Relaxed crystal structures

AgCd2AlS4 (I-42m), relaxed in HSE06:
{"group": "I-42m", "cell": {"a": 5.828, "c": 11.032}, "sites": [["Ag", "2a", 0, 0, 0], ["Cd", "4d", 0, 0.5, 0.25], ["Al", "2b", 0, 0, 0.5], ["S", "8i", 0.2262, 0.2262, 0.3838]]}

AgCd2AlS4 (Pmn21), relaxed in HSE06:
{"group": "Pmn2_1", "cell": {"a": 8.184, "b": 6.922, "c": 6.628}, "sites": [["Ag", "2a", 0, 0.1561, 0.5], ["Cd", "4b", 0.2472, 0.3251, 0.003], ["Al", "2a", 0, 0.8228, -0.0008], ["S", "2a", 0, 0.816, 0.34], ["S", "2a", 0, 0.1319, 0.8883], ["S", "4b", 0.2704, 0.3236, 0.3868]]}
